Relaxed surfaces of As4Th3 (I-43d)

Miller indices refer to the conventional cell with roughly a = 8.9 Å. A slab's termination, or an adsorbate's site, needn't be the most stable one. Unless it was free, the lattice is the bulk crystal's, which may come from another functional.

A (100) slab (24 As and 18 Th atoms), relaxed in r2SCAN with the first 16 atoms held:
42
Lattice="8.9033 0 0 0 8.9033 0 0 0 28.975" pbc="T T F"
As 1.532 5.984 12.262
As 7.371 7.371 12.262
Th 4.452 6.677 12.681
As 3.758 0.694 13.1
As 5.145 3.758 13.1
Th 6.677 1.113 13.794
Th 2.226 3.339 13.794
As 0.694 0.694 14.487
As 8.21 3.758 14.487
Th 0 6.677 14.907
As 2.92 5.984 15.326
As 5.984 7.371 15.326
Th 3.339 0 16.02
Th 5.565 4.452 16.02
As 5.984 1.532 16.713
As 2.92 2.92 16.713
As 2.993 3.203 7.915
Th 0.379 2.345 8.424
As 8.306 5.065 8.703
As 0.587 8.319 8.673
Th 2.273 5.738 9.321
Th 6.704 7.573 9.449
As 3.829 8.272 10.002
As 5.152 5.167 10.084
Th 4.337 2.32 10.402
As 7.235 1.517 10.672
As 1.507 2.933 11.012
Th 7.75 4.388 11.507
Th 1.123 8.886 11.516
Th 0 2.227 17.004
As 8.251 5.104 17.504
As 0.653 8.254 17.503
Th 2.221 5.683 18.393
Th 6.684 7.67 18.404
Th 4.452 2.226 19.119
As 5.167 5.067 19.116
As 3.735 8.285 19.121
As 7.234 1.333 19.925
As 1.671 3.121 19.93
Th 1.059 0.267 20.189
Th 7.846 4.185 20.188
As 8.875 6.69 20.779

A (100) slab (24 As and 18 Th atoms), relaxed in r2SCAN:
42
Lattice="8.9033 0 0 0 8.9033 0 0 0 28.975" pbc="T T F"
Th 7.06 1.066 8.111
As 7.742 3.795 8.307
As 0.794 0.419 8.478
Th 0.031 6.458 9.134
As 6.07 7.404 9.195
As 2.865 6.018 9.398
Th 5.41 4.506 10.027
Th 3.353 8.87 10.07
As 5.975 1.571 10.721
As 2.933 2.889 10.726
Th 0.071 2.246 11.106
As 8.168 5.087 11.594
As 0.681 8.202 11.6
Th 6.699 7.801 12.247
Th 2.224 5.545 12.279
As 5.167 5.151 12.942
As 3.762 8.222 12.935
Th 4.455 2.222 13.373
As 7.375 1.537 13.769
As 1.529 2.912 13.79
Th 1.111 0 14.487
Th 7.794 4.452 14.487
As 1.529 5.991 15.185
As 7.375 7.367 15.206
Th 4.455 6.681 15.602
As 3.762 0.682 16.04
As 5.167 3.752 16.033
Th 6.699 1.102 16.728
Th 2.224 3.358 16.696
As 0.681 0.702 17.375
As 8.168 3.817 17.381
Th 0.071 6.657 17.869
As 2.933 6.014 18.249
As 5.975 7.332 18.254
Th 3.353 0.033 18.905
Th 5.41 4.397 18.948
As 2.865 2.886 19.577
As 6.07 1.499 19.78
Th 0.031 2.445 19.841
As 0.794 8.485 20.497
As 7.742 5.108 20.668
Th 7.06 7.838 20.864

A (100) slab (24 As and 18 Th atoms), relaxed in r2SCAN with the first 17 atoms held:
42
Lattice="8.9033 0 0 0 8.9033 0 0 0 28.5559" pbc="T T F"
As 1.532 5.984 11.843
As 7.371 7.371 11.843
Th 4.452 6.677 12.262
As 3.758 0.694 12.681
As 5.145 3.758 12.681
Th 6.677 1.113 13.375
Th 2.226 3.339 13.375
As 0.694 0.694 14.068
As 8.21 3.758 14.068
Th 0 6.677 14.487
As 2.92 5.984 14.907
As 5.984 7.371 14.907
Th 3.339 0 15.6
Th 5.565 4.452 15.6
As 5.984 1.532 16.294
As 2.92 2.92 16.294
Th 0 2.226 16.713
Th 0 2.226 8.124
As 8.331 5.034 8.206
As 0.572 8.321 8.206
Th 2.193 5.854 9.027
Th 6.711 7.501 9.027
As 5.06 5.044 9.532
As 3.844 8.311 9.532
Th 4.452 2.226 10.211
As 7.292 1.489 10.346
As 1.612 2.963 10.346
Th 1.134 0.029 11.115
Th 7.769 4.423 11.115
As 8.277 5.156 17.118
As 0.626 8.199 17.118
Th 2.311 5.623 17.962
Th 6.592 7.732 17.962
As 5.2 5.044 18.616
As 3.703 8.311 18.616
Th 4.452 2.226 18.722
As 7.258 1.499 19.411
As 1.646 2.953 19.411
Th 0.956 0.095 19.861
Th 7.947 4.357 19.861
As 1.125 6.205 20.783
As 7.778 7.149 20.783

A (211) slab (24 As and 18 Th atoms), relaxed in r2SCAN with the first 18 atoms held:
42
Lattice="7.7105 0 0 0 12.5912 0 0 0 26.4064" pbc="T T F"
As 3.455 0 11.327
As 7.31 6.296 11.327
As 4.74 8.462 11.445
As 0.885 10.425 11.445
As 2.487 3.148 12.011
As 6.342 3.148 12.011
Th 0.643 0.787 12.466
Th 4.498 5.509 12.466
As 2.17 7.277 13.262
As 6.025 11.61 13.262
Th 7.068 8.656 13.374
Th 3.213 10.23 13.374
Th 4.498 1.574 13.829
Th 0.643 4.722 13.829
As 2.17 0 14.962
As 6.025 6.296 14.962
As 7.31 2.167 15.08
As 3.455 4.129 15.08
As 2.483 1.833 7.946
As 6.339 4.462 7.946
As 7.64 9.303 8.453
As 3.784 9.584 8.453
Th 5.735 7.116 8.87
Th 1.88 11.771 8.87
Th 4.642 2.629 9.554
Th 0.787 3.667 9.554
As 7.199 0.869 9.651
As 3.344 5.427 9.651
Th 1.975 7.955 10.177
Th 5.83 10.932 10.177
As 1.105 9.358 16.043
As 4.96 9.529 16.043
Th 3.134 6.946 16.109
Th 6.99 11.941 16.109
Th 1.912 2.391 16.931
Th 5.768 3.905 16.931
As 4.644 1.088 17.18
As 0.789 5.208 17.18
Th 6.806 7.603 17.365
Th 2.95 11.284 17.365
As 0.82 0.206 18.462
As 4.675 6.089 18.462

A (310) slab (32 As and 24 Th atoms), relaxed in r2SCAN with the first 25 atoms held:
56
Lattice="8.9033 0 0 -4.4517 14.0774 0 0 0 26.6168" pbc="T T F"
Th -2.226 7.391 11.681
Th 0 10.91 11.681
As 0.694 1.938 11.768
As 3.758 6.6 11.86
As 1.532 13.639 11.86
Th 1.113 4.927 12.033
As 3.758 3.254 12.207
As -2.92 10.293 12.207
As 0.694 7.916 12.298
Th 6.677 2.464 12.385
Th 4.452 13.022 12.385
As -1.532 13.2 13.176
Th 3.339 9.15 13.441
As -1.532 5.101 13.706
Th 2.226 1.76 14.497
Th 4.452 5.279 14.497
As 0.694 10.384 14.584
As 8.21 0.969 14.675
As 5.984 8.008 14.675
Th 1.113 13.374 14.849
As 1.532 4.662 15.022
As 3.758 11.701 15.022
As 5.145 2.285 15.114
Th 0 7.391 15.201
Th -2.226 10.91 15.201
As 2.789 2.404 8.184
Th -1.15 6.503 8.207
As 5.07 7.553 8.704
As 1.409 5.324 8.931
Th 0.075 2.544 9.041
As -0.593 12.169 9.013
Th 2.136 13.092 9.134
As 6.012 1.845 9.29
Th -3.113 10.568 9.334
As -3.899 13.494 9.343
As -0.565 8.936 9.384
Th 4.311 4.465 9.543
Th 2.269 7.982 9.751
Th 3.277 0.665 10.442
As 7.258 4.739 10.353
As 2.962 10.68 10.717
As 2.931 7.656 16.21
Th 7.689 3.459 16.423
As -1.482 13.523 16.452
Th 2.131 10.357 17.158
Th -4.303 13.652 17.251
As -0.662 9.4 17.394
As 4.987 4.726 17.541
As 1.446 2.393 17.626
Th 5.796 7.841 17.575
Th 4.336 1.661 17.812
Th 2.097 5.22 17.751
As -0.641 6.037 17.81
As 4.968 10.665 17.948
As 1.593 13.29 17.939
As 7.138 1.284 18.714

A (321) slab (40 As and 30 Th atoms), relaxed in r2SCAN with the first 31 atoms held:
70
Lattice="7.7105 0 0 -2.5702 19.2334 0 0 0 29.001" pbc="T T F"
Th 0.643 14.253 12.048
As 4.74 6.013 12.198
As 3.455 15.629 12.198
Th 4.498 2.919 12.642
As 0.885 7.94 12.569
As 3.455 10.089 12.863
Th 1.928 18.031 13.237
Th 0.643 1.889 13.832
As 2.17 4.505 13.759
Th -0.643 5.839 14.13
Th 0.643 10.647 14.13
As -1.368 13.051 14.13
As 2.487 13.051 14.13
As -0.401 16.272 14.052
Th 3.213 7.384 14.427
As 6.025 8.76 14.578
As 4.74 18.377 14.578
As 3.455 1.071 14.949
Th 4.498 15.284 15.022
As 6.025 3.22 15.242
Th 4.498 11.162 15.617
As 2.17 16.869 16.138
Th 0.643 14.253 16.212
As 2.17 9.403 16.432
Th 3.213 3.778 16.509
As 1.202 6.182 16.509
As 5.057 6.182 16.509
Th -0.643 18.203 16.509
Th 5.783 0.515 16.807
As 0.885 1.891 16.957
As -0.401 11.508 16.957
As 6.191 2.698 8.091
As 4.602 18.266 8.986
Th 3.407 15.581 9.339
Th 5.668 5.245 9.412
As -0.082 7.426 9.384
Th 4.647 0.517 9.475
As 3.755 7.766 9.452
Th 0.557 1.875 9.765
As 3.245 3.33 9.778
As 2.421 12.8 9.814
As -1.68 14.783 10.237
Th 1.827 9.767 10.291
As 1.031 17.008 10.402
Th 1.978 5.79 10.851
Th 5.834 8.676 11.442
As -0.508 11.279 11.365
As -0.414 3.972 11.623
Th -1.843 17.491 11.603
As 2.529 0.686 11.766
As 6.358 0.696 11.838
Th 4.533 12.757 11.803
As 3.481 13.406 17.324
Th -0.722 8.572 17.399
As -1.702 15.542 17.521
Th 7.062 4.252 17.862
Th 2.876 7.335 18.559
As 4.834 2.593 18.733
As 4.637 9.966 18.761
Th 1.956 11.268 18.802
Th 3.216 16.054 18.864
Th 5.785 12.842 19.106
As 1.207 18.368 19.076
As 5.119 18.553 19.065
As 1.877 4.471 19.423
Th 2.192 1.584 19.504
As 0.819 14.073 19.492
As 0.834 8.835 19.853
Th -0.823 16.463 20.1
As 4.763 14.76 20.975

A (611) slab (64 As and 48 Th atoms), relaxed in r2SCAN with the first 44 atoms held:
112
Lattice="12.5912 0 0 0 19.4044 0 0 0 26.4992" pbc="T T F"
As 9.443 7.056 11.149
As 3.148 16.758 11.149
Th 8.656 0.766 11.24
Th 3.935 10.468 11.24
As 4.129 4.755 11.468
As 8.462 14.457 11.468
Th 7.87 9.447 12.143
Th 4.722 19.149 12.143
As 5.314 7.819 12.19
As 7.277 17.521 12.19
As 6.296 2.328 12.321
Th 7.083 5.362 12.323
As 6.296 12.03 12.321
Th 5.509 15.064 12.323
As 9.443 3.482 12.593
As 3.148 13.184 12.593
Th 2.361 6.894 12.685
Th 10.23 16.596 12.685
As 2.167 1.18 12.912
As 10.425 10.883 12.912
As 0.981 4.244 13.634
Th 11.017 5.872 13.587
As 11.61 13.946 13.634
Th 1.574 15.575 13.587
Th 11.804 1.787 13.768
As 0 8.455 13.765
Th 0.787 11.489 13.768
As 0 18.158 13.765
As 3.148 9.609 14.037
As 9.443 19.311 14.037
Th 3.935 3.319 14.129
Th 8.656 13.021 14.129
As 8.462 7.308 14.356
As 4.129 17.01 14.356
Th 7.87 2.298 15.032
Th 4.722 12 15.032
As 5.314 0.67 15.078
As 7.277 10.372 15.078
As 6.296 4.881 15.21
Th 5.509 7.915 15.212
As 6.296 14.583 15.21
Th 7.083 17.617 15.212
As 3.148 6.035 15.482
As 9.443 15.737 15.482
As 11.691 8.493 7.825
As 0.9 18.195 7.825
As 12.293 3.611 7.904
As 0.298 13.313 7.904
Th 11.229 0.963 8.136
Th 1.362 10.665 8.136
As 3.353 4.597 8.241
Th 0.908 6.192 8.206
As 9.238 14.299 8.241
Th 11.683 15.894 8.206
As 8.615 2.113 8.575
Th 8.763 8.111 8.566
As 3.976 11.815 8.575
Th 3.828 17.813 8.566
As 7.334 5.396 9.122
As 5.257 15.098 9.122
Th 5.591 2.792 9.394
As 6.307 9.454 9.353
Th 7 12.494 9.394
As 6.285 19.156 9.353
Th 4.823 6.837 9.454
Th 7.768 16.539 9.454
As 3.145 0.965 9.696
As 9.447 10.668 9.696
Th 10.126 4.341 9.827
As 2.273 8.333 9.849
Th 2.465 14.044 9.827
As 10.319 18.035 9.849
Th 1.636 3.299 10.616
Th 10.955 13.001 10.616
As 11.666 1.717 10.84
As 0.925 11.42 10.84
As 12.583 5.88 10.904
Th 11.787 8.918 10.884
As 0.008 15.582 10.904
Th 0.804 18.62 10.884
Th 10.23 9.486 15.738
Th 2.361 19.188 15.738
As 10.435 3.716 15.802
As 2.156 13.418 15.802
As 11.523 6.794 16.542
Th 1.523 8.277 16.482
As 1.068 16.496 16.542
Th 11.068 17.979 16.482
Th 0.858 4.337 16.687
Th 11.733 14.039 16.687
As 12.517 1.217 16.895
Th 8.692 5.89 16.942
As 0.075 10.92 16.895
Th 3.899 15.592 16.942
As 3.299 2.551 17.095
As 9.292 12.253 17.095
As 8.503 0.067 17.215
As 4.088 9.769 17.215
Th 4.719 5.054 17.772
Th 7.873 14.756 17.772
Th 5.703 0.863 17.914
Th 6.889 10.565 17.914
Th 10.018 2.16 18.136
Th 2.573 11.862 18.136
As 6.473 7.591 18.16
As 6.118 17.293 18.16
As 7.368 3.414 18.258
As 5.223 13.116 18.258
As 8.809 8.4 18.439
As 3.782 18.103 18.439
As 2.135 6.154 18.545
As 10.456 15.856 18.545

A (411) slab (40 As and 30 Th atoms), relaxed in r2SCAN with the first 28 atoms held:
70
Lattice="12.5912 0 0 -6.2956 13.355 0 0 0 26.6987" pbc="T T F"
Th -3.935 11.871 11.35
As 6.296 3.662 11.544
As 3.148 4.779 11.939
Th 5.509 6.677 11.874
As 10.425 2.457 12.007
As 7.277 9.135 12.007
Th 4.722 10.758 12.137
Th -2.361 8.161 12.399
As 6.296 13.307 12.593
Th 0.787 2.968 12.923
As 3.148 1.07 12.988
As -0.981 5.425 13.056
As 2.167 12.102 13.056
Th 1.574 7.048 13.186
Th 8.656 4.452 13.448
As 0 9.597 13.642
As -3.148 10.715 14.038
Th -0.787 12.613 13.973
As 7.277 1.715 14.106
As 4.129 8.393 14.106
Th 4.722 3.339 14.235
Th 10.23 0.742 14.497
As 6.296 5.887 14.692
Th 7.083 8.903 15.022
As -3.148 7.005 15.087
As 2.167 4.683 15.155
As 5.314 11.36 15.155
Th -4.722 12.984 15.284
As 4.367 3.836 8.049
Th 4.14 9.72 8.568
As 5.432 7.121 8.707
As 9.277 2.644 8.818
As 1.67 0.791 8.925
Th 7.01 4.501 8.893
Th 2.684 5.845 9.323
Th 7.911 8.595 9.274
As 6.429 11.154 9.352
As 2.898 12.064 9.661
Th 11.543 0.638 9.818
As 0.944 3.06 9.759
As -2.208 9.835 9.924
Th -1.523 4.669 10.197
Th 3.885 2.186 10.337
As 0.091 7.223 10.353
As 8.564 6.162 10.846
Th 0.614 10.342 10.833
As -0.928 12.937 10.84
As 3.092 8.48 10.874
Th 7.89 1.062 11.101
As -0.025 2.18 15.631
Th 2.402 10.427 15.722
As 4.142 0.933 16.139
Th -0.661 5.235 16.061
Th -1.609 9.467 16.186
As 0.928 7.771 16.283
As 9.311 3.437 16.386
Th 3.782 6.692 16.547
As 0.012 11.819 16.738
Th 6.948 1.358 16.954
Th 7.567 5.689 17.166
As -4.124 10.556 17.179
As 3.242 13.061 17.347
Th 2.38 2.804 17.529
As 5.241 3.981 17.509
As 6.069 8.15 17.9
Th 5.77 11.172 17.995
Th 11.191 1.979 18.199
As 3.758 8.998 18.308
As 0.943 0.34 18.361
As 0.186 4.311 18.684
